Computed properties of Ag3Br3Cl2 (Cm)

Ag3Br3Cl2 was modelled from Ag3Cl5 (P-1; itself a constructed crystal) by replacing 60% of the Cl by Br in an ordered pattern.

Method
We optimised the atoms and lattice with plane-wave r2SCAN in VASP, keeping the symmetry. We then ran the hybrid HSE06 (VASP) on the result. For comparison we relaxed it with PBEsol (VASP) and the machine-learned potential PET-OMat-S.

Computing times, on virtual CPUs of a shared Intel Xeon server
Method | k-points | One run
r2SCAN (VASP) | 8×8×8 | not given
r2SCAN (GPAW) | 8×8×8 | 10 min on 8 CPUs
PBEsol (VASP) | 8×8×8 | not given
TM (VASP) | 8×8×8 | not given
r2SCAN+rVV10 (VASP) | 8×8×8 | not given
HSE06 (VASP) | 6×6×6 | not given
PET-OMat-S | n/a | under 1 s on 1 CPU
One run is the wall time to compute the 8-atom cell from scratch, at fixed geometry with those k-points, plus any analysis of its bands, orbitals and charges, which differs between methods. HSE06 (VASP) takes its exact exchange from every second k-point along each axis.

The formation energy's elemental references include the Br2 molecule. HSE06 tends to make a metal's bands too wide and its moments too large, so a GGA is often nearer to measurement. The density of states is a broadened average over interpolated bands, and can be 20% or more from the value at the Fermi level itself.

Properties
Property | r2SCAN | HSE06 | PBEsol | PET-OMat-S
Formation energy (eV/atom) | −0.520 | n/a | −0.409 | −0.488
Volume per atom (Å³) | 26.58 | n/a | 25.49 | 29.46
Bulk modulus (GPa) | n/a | n/a | n/a | 11
Density of states within 0.4 eV of E_F (states/eV per atom) | 0.42 | 0.25 | 0.45 | n/a

It has no band gap in r2SCAN, and the states at the Fermi level are mainly Ag d and Br p. It has none in HSE06 either. The tight-binding model GFN1-xTB has no result, as it relaxes the crystal to another structure.

Stability
At 0 K, PET-OMat-S finds no imaginary vibration in a supercell of 64 atoms.

Structure
Monoclinic, Cm (No. 8), with a = 11.584 Å, b = 6.264 Å, c = 8.224 Å, β = 134.5°
Br 2a (0.4998, 0, 0.004), 2a (0.9036, 0, 0.611), 2a (0.3039, 0, 0.197)
Cl 2a (0.1091, 0, 0.399), 2a (0.6857, 0, 0.778)
Ag 2a (0.9950, 0, 0.006), 2a (0.6016, 0, 0.401), 2a (0.4012, 0, 0.604)